Relaxed surfaces of TbSeIO3 (Pnma)

Miller indices refer to the conventional cell with roughly a = 7.6 Å, b = 6.9 Å, c = 9.4 Å. A slab's termination, or an adsorbate's site, needn't be the most stable one. Unless it was free, the lattice is the bulk crystal's, which may come from another functional.

A (010) slab (8 I, 24 O, 8 Se and 8 Tb atoms), relaxed in r2SCAN+rVV10:
48
Lattice="7.6829 0 0 0 9.3353 0 0 0 28.0862" pbc="T T F"
O 0.426 0.981 7.676
O 4.268 3.687 7.676
I 0.191 6.349 8.444
I 4.033 7.654 8.444
Se 1.726 1.301 8.711
Se 5.568 3.367 8.711
O 5.412 1.713 9.033
O 1.571 2.955 9.033
Tb 2.801 4.763 8.989
Tb 6.643 9.24 8.989
O 0.91 0.573 10.086
O 4.752 4.095 10.086
O 2.72 5.362 11.14
O 6.561 8.641 11.14
Tb 0.796 0.13 12.291
I 3.544 1.585 12.315
I 7.385 3.082 12.315
Tb 4.637 4.538 12.291
Se 1.69 5.928 12.427
O 5.803 6.42 12.361
O 1.962 7.583 12.361
Se 5.531 8.075 12.427
O 2.851 5.371 13.579
O 6.693 8.632 13.579
O 0.99 0.703 14.507
O 4.832 3.965 14.507
Se 2.152 1.26 15.659
O 5.721 1.753 15.725
O 1.88 2.915 15.725
Se 5.993 3.408 15.659
Tb 3.046 4.797 15.795
I 0.298 6.253 15.771
I 4.139 7.75 15.771
Tb 6.887 9.206 15.795
O 1.122 0.694 16.946
O 4.963 3.973 16.946
O 2.931 5.241 18.001
O 6.773 8.762 18.001
Tb 1.04 0.096 19.097
Tb 4.881 4.572 19.097
O 6.112 6.381 19.053
O 2.271 7.622 19.053
Se 2.115 5.969 19.375
Se 5.957 8.034 19.375
I 3.65 1.682 19.642
I 7.492 2.986 19.642
O 3.415 5.648 20.41
O 7.257 8.354 20.41

A (100) slab (8 I, 24 O, 8 Se and 8 Tb atoms), relaxed in r2SCAN+rVV10:
48
Lattice="6.8453 0 0 0 9.3353 0 0 0 34.0919" pbc="T T F"
I 5.134 8.104 8.25
Se 1.711 1.601 9.391
O 1.711 3.129 9.895
O 0.477 0.823 10.412
O 2.946 0.823 10.412
Tb 5.134 0.376 10.626
I 5.134 3.411 11.394
Tb 1.711 0.08 12.176
O 3.899 8.678 12.328
O 6.369 8.678 12.328
Se 1.711 3.637 12.975
O 1.711 1.973 13.216
O 5.134 6.48 13.173
Se 5.134 8.131 13.424
O 0.496 4.123 14.109
O 2.927 4.123 14.109
Tb 5.134 4.595 14.278
I 1.711 7.761 14.827
I 5.134 1.648 15.346
Tb 1.711 4.833 15.99
O 3.914 5.378 16.163
O 6.354 5.378 16.163
Se 1.711 1.278 16.842
O 5.134 7.605 16.971
O 1.711 2.937 17.121
Se 5.134 5.946 17.25
O 0.491 0.71 17.929
O 2.931 0.71 17.929
Tb 5.134 0.165 18.102
I 1.711 6.316 18.746
I 5.134 3.093 19.265
Tb 1.711 9.263 19.814
O 3.919 8.79 19.983
O 6.349 8.79 19.983
Se 1.711 3.463 20.668
O 1.711 1.813 20.919
O 5.134 6.641 20.876
Se 5.134 8.304 21.117
O 0.476 4.01 21.764
O 2.947 4.01 21.764
Tb 5.134 4.748 21.916
I 1.711 8.079 22.698
Tb 1.711 5.043 23.466
O 3.899 5.49 23.68
O 6.369 5.49 23.68
O 5.134 7.796 24.197
Se 5.134 6.268 24.701
I 1.711 3.436 25.842

A (101) slab (8 I, 24 O, 8 Se and 8 Tb atoms), relaxed in r2SCAN+rVV10:
48
Lattice="6.8453 0 0 0 12.0903 0 0 0 28.8797" pbc="T T F"
I 5.134 10.901 7.532
O 1.711 1.553 8.508
Se 1.711 12.059 8.804
I 5.134 2.726 9.546
O 0.483 11.919 10.109
O 2.939 11.919 10.109
Tb 5.134 11.571 10.408
Se 1.711 3.764 10.539
O 5.134 9.393 10.987
O 0.504 4.883 11.144
O 2.918 4.883 11.144
Tb 5.134 5.23 11.249
O 1.711 2.587 11.715
O 3.902 7.157 11.775
O 6.366 7.157 11.775
Tb 1.711 0.355 11.92
Tb 1.711 6.584 12.223
Se 5.134 8.321 12.247
O 3.907 0.032 12.503
O 6.361 0.032 12.503
I 1.711 9.506 13.156
Se 5.134 0.334 13.65
I 5.134 3.817 13.816
O 1.711 5.962 14.272
O 5.134 11.011 14.608
I 1.711 1.065 15.064
Se 1.711 4.548 15.23
I 5.134 7.466 15.724
O 0.484 4.85 16.376
O 2.938 4.85 16.376
Se 1.711 8.652 16.633
Tb 5.134 10.388 16.656
Tb 5.134 4.527 16.96
O 0.479 9.815 17.105
O 2.944 9.815 17.105
O 5.134 2.295 17.165
Tb 1.711 11.742 17.631
O 3.927 -0.001 17.735
O 6.341 -0.001 17.735
O 1.711 7.58 17.892
Se 5.134 1.118 18.341
Tb 1.711 5.402 18.471
O 3.906 5.053 18.771
O 6.362 5.053 18.771
I 1.711 2.156 19.334
Se 5.134 4.914 20.076
O 5.134 3.329 20.372
I 1.711 6.071 21.348

A (001) slab (8 I, 24 O, 8 Se and 8 Tb atoms), relaxed in r2SCAN+rVV10:
48
Lattice="6.8453 0 0 0 7.6829 0 0 0 35.1902" pbc="T T F"
O 1.711 6.597 7.499
I 5.134 4.114 8.9
Se 1.711 5.869 8.922
O 0.462 6.805 9.857
O 2.96 6.805 9.857
Tb 5.134 6.701 10.481
Tb 1.711 0.666 10.93
O 3.921 0.963 11.315
O 6.347 0.963 11.315
Se 5.134 2.066 11.848
I 1.711 3.616 12.024
O 5.134 5.604 12.382
O 5.134 1.804 13.522
I 1.711 7.391 13.764
Se 5.134 5.863 14.037
O 3.912 4.764 14.592
O 6.356 4.764 14.592
Tb 1.711 4.554 15.1
Tb 5.134 2.914 15.4
O 0.495 2.753 15.977
O 2.928 2.753 15.977
Se 1.711 1.661 16.567
I 5.134 0.17 16.843
O 1.711 5.777 16.966
O 1.711 1.936 18.224
I 5.134 4.012 18.347
Se 1.711 5.503 18.623
O 0.495 6.595 19.213
O 2.928 6.595 19.213
Tb 5.134 6.756 19.79
Tb 1.711 0.712 20.09
O 3.912 0.922 20.598
O 6.356 0.922 20.598
Se 5.134 2.022 21.154
I 1.711 3.55 21.426
O 5.134 5.646 21.669
O 5.134 1.762 22.809
I 1.711 7.457 23.166
Se 5.134 5.908 23.342
O 3.921 4.804 23.875
O 6.347 4.804 23.875
Tb 1.711 4.508 24.26
Tb 5.134 2.86 24.709
O 0.462 2.963 25.334
O 2.96 2.963 25.334
I 5.134 0.272 26.29
Se 1.711 2.028 26.269
O 1.711 2.756 27.691

A (010) slab (12 I, 36 O, 12 Se and 12 Tb atoms), relaxed in r2SCAN+rVV10 with the first 28 atoms held:
72
Lattice="7.6829 0 0 0 9.3353 0 0 0 34.9314" pbc="T T F"
O 2.839 5.346 13.551
O 6.68 8.657 13.551
O 1.003 0.678 14.535
O 4.844 3.99 14.535
Se 2.1 1.245 15.754
O 5.668 1.764 15.754
O 1.827 2.904 15.754
Se 5.942 3.423 15.754
Tb 2.993 4.785 15.754
I 0.248 6.255 15.754
I 4.089 7.748 15.754
Tb 6.835 9.218 15.754
O 1.003 0.678 16.974
O 4.844 3.99 16.974
O 2.839 5.346 17.958
O 6.68 8.657 17.958
Tb 0.848 0.117 19.177
I 3.594 1.588 19.177
I 7.435 3.08 19.177
Tb 4.69 4.551 19.177
Se 1.741 5.913 19.177
O 5.856 6.432 19.177
O 2.014 7.571 19.177
Se 5.583 8.09 19.177
O 2.839 5.346 20.396
O 6.68 8.657 20.396
O 1.003 0.678 21.381
O 4.844 3.99 21.381
O 0.555 0.972 7.682
O 4.396 3.695 7.682
I 0.29 6.347 8.42
I 4.132 7.656 8.42
Se 1.831 1.302 8.745
Se 5.673 3.366 8.745
O 5.514 1.707 9.038
O 1.672 2.961 9.038
Tb 2.906 4.766 8.969
Tb 6.747 9.237 8.969
O 0.98 0.591 10.107
O 4.821 4.076 10.107
O 2.797 5.386 11.112
O 6.638 8.617 11.112
Tb 0.836 0.138 12.315
Tb 4.677 4.53 12.315
I 3.584 1.585 12.35
I 7.425 3.083 12.35
Se 1.721 5.929 12.366
O 5.837 6.419 12.354
O 1.995 7.584 12.354
Se 5.563 8.074 12.366
Se 2.12 1.261 22.565
O 5.688 1.751 22.578
O 1.846 2.916 22.578
Se 5.962 3.406 22.565
Tb 3.006 4.806 22.617
I 0.258 6.253 22.581
I 4.099 7.75 22.581
Tb 6.847 9.197 22.617
O 1.045 0.719 23.819
O 4.886 3.949 23.819
O 2.862 5.259 24.824
O 6.703 8.744 24.824
O 6.011 6.374 25.893
O 2.169 7.629 25.893
Tb 0.936 0.099 25.963
Tb 4.777 4.569 25.963
Se 2.01 5.969 26.186
Se 5.852 8.034 26.186
I 3.551 1.679 26.512
I 7.393 2.988 26.512
O 3.286 5.64 27.249
O 7.128 8.363 27.249
